Relaxed surfaces of ZrTi3As2 (I4mm)

Miller indices refer to the conventional cell with roughly a = 3.7 Å, c = 14.6 Å. A slab's termination, or an adsorbate's site, needn't be the most stable one. Unless it was free, the lattice is the bulk crystal's, which may come from another functional.

A (112) slab (8 As, 12 Ti and 4 Zr atoms), relaxed in RPBE with the first 12 atoms held:
24
Lattice="5.3316 0 0 0 7.8144 0 0 0 23.6936" pbc="T T F"
As 0 3.517 6.233
Ti 1.298 1.273 6.841
Ti 4.034 1.273 6.841
Ti 2.666 4.03 6.757
As 2.666 6.709 7.155
Zr 0 6.05 7.267
As 2.666 2.52 8.756
Ti 0 3.126 8.976
Ti 1.333 0.254 9.352
Ti 3.999 0.254 9.352
Zr 2.666 5.096 9.691
As 0 5.76 9.932
As 0 1.625 11.219
Ti 2.666 2.219 11.468
Ti 1.336 7.18 11.862
Ti 3.996 7.18 11.862
Zr 0 4.185 12.211
As 2.666 4.869 12.396
Ti 0 1.319 13.804
As 2.666 0.681 13.922
Ti 1.297 6.156 14.359
Ti 4.035 6.156 14.359
Zr 2.666 3.321 14.528
As 0 3.802 15.036

A (112) slab (8 As, 12 Ti and 4 Zr atoms), relaxed in RPBE with the first 12 atoms held:
24
Lattice="5.3316 0 0 0 7.8144 0 0 0 23.6936" pbc="T T F"
As 0 3.789 6.158
Zr 2.666 3.298 6.643
Ti 1.292 6.148 6.822
Ti 4.04 6.148 6.822
As 2.666 0.664 7.27
Ti 0 1.295 7.363
As 2.666 4.851 8.756
Zr 0 4.187 8.997
Ti 1.333 7.16 9.336
Ti 3.999 7.16 9.336
Ti 2.666 2.217 9.712
As 0 1.61 9.932
As 0 5.757 11.247
Zr 2.666 5.134 11.513
Ti 1.337 0.237 11.846
Ti 3.994 0.237 11.846
Ti 0 3.14 12.198
As 2.666 2.492 12.34
Zr 0 6.047 13.914
As 2.666 6.71 14.045
Ti 1.307 1.285 14.324
Ti 4.025 1.285 14.324
Ti 2.666 4.004 14.377
As 0 3.515 14.929

A (112) slab with Cl added as an adsorbate (16 As, 1 Cl, 24 Ti and 8 Zr atoms), relaxed in RPBE with the first 24 atoms held:
49
Lattice="5.3316 7.8144 0 -5.3316 7.8144 0 0 0 23.6936" pbc="T T F"
As 0 3.517 6.233
As 0 11.331 6.233
Ti -2.666 4.03 6.757
Ti 2.666 4.03 6.757
Ti -4.034 9.088 6.841
Ti -1.298 9.088 6.841
Ti 1.298 9.088 6.841
Ti 4.034 9.088 6.841
As -2.666 6.709 7.155
As 2.666 6.709 7.155
Zr 0 6.05 7.267
Zr 0 13.865 7.267
As -2.666 10.334 8.756
As 2.666 10.334 8.756
Ti 0 3.126 8.976
Ti 0 10.941 8.976
Ti -3.999 8.069 9.352
Ti -1.333 8.069 9.352
Ti 1.333 8.069 9.352
Ti 3.999 8.069 9.352
Zr -2.666 5.096 9.691
Zr 2.666 5.096 9.691
As 0 5.76 9.932
As 0 13.575 9.932
As 0 1.628 11.208
As 0 9.432 11.236
Ti -2.654 10.029 11.469
Ti 2.654 10.029 11.469
Ti -3.996 7.175 11.851
Ti -1.336 7.176 11.877
Ti 1.336 7.176 11.877
Ti 3.996 7.175 11.851
Zr 0 4.185 12.207
Zr 0 12.004 12.211
As -2.665 4.865 12.401
As 2.665 4.865 12.401
Ti 0 1.338 13.788
As -2.706 8.506 13.867
As 2.706 8.506 13.867
Ti 0 9.134 13.852
Ti -4.037 6.149 14.354
Ti -1.323 6.143 14.388
Ti 1.323 6.143 14.388
Ti 4.037 6.149 14.354
Zr -2.663 11.13 14.533
Zr 2.663 11.13 14.533
As 0 3.775 15.019
As 0 11.62 15.034
Cl 0 7.508 16.024

A (112) slab with Cl added as an adsorbate (16 As, 1 Cl, 24 Ti and 8 Zr atoms), relaxed in RPBE with the first 24 atoms held:
49
Lattice="5.3316 7.8144 0 -5.3316 7.8144 0 0 0 23.6936" pbc="T T F"
As 0 3.789 6.158
As 0 11.604 6.158
Zr -2.666 11.112 6.643
Zr 2.666 11.112 6.643
Ti -4.04 6.148 6.822
Ti -1.292 6.148 6.822
Ti 1.292 6.148 6.822
Ti 4.04 6.148 6.822
As -2.666 8.478 7.27
As 2.666 8.478 7.27
Ti 0 1.295 7.363
Ti 0 9.109 7.363
As -2.666 4.851 8.756
As 2.666 4.851 8.756
Zr 0 4.187 8.997
Zr 0 12.001 8.997
Ti -3.999 7.16 9.336
Ti -1.333 7.16 9.336
Ti 1.333 7.16 9.336
Ti 3.999 7.16 9.336
Ti -2.666 10.031 9.712
Ti 2.666 10.031 9.712
As 0 1.61 9.932
As 0 9.425 9.932
As 0 13.571 11.235
As 0 5.764 11.26
Zr -2.657 5.137 11.512
Zr 2.657 5.137 11.512
Ti -3.992 8.054 11.836
Ti 3.992 8.054 11.836
Ti -1.335 8.058 11.863
Ti 1.335 8.058 11.863
Ti 0 3.127 12.196
Ti 0 10.962 12.187
As -2.662 10.311 12.348
As 2.662 10.311 12.348
Zr 0 13.859 13.892
Zr 0 6.054 13.96
As -2.693 6.707 13.976
As 2.693 6.707 13.976
Ti -4.031 9.109 14.317
Ti 4.031 9.109 14.317
Ti -2.656 4.013 14.378
Ti 2.656 4.013 14.378
Ti -1.325 9.117 14.361
Ti 1.325 9.117 14.361
As 0 3.518 14.93
As 0 11.358 14.907
Cl 0 7.814 16.082
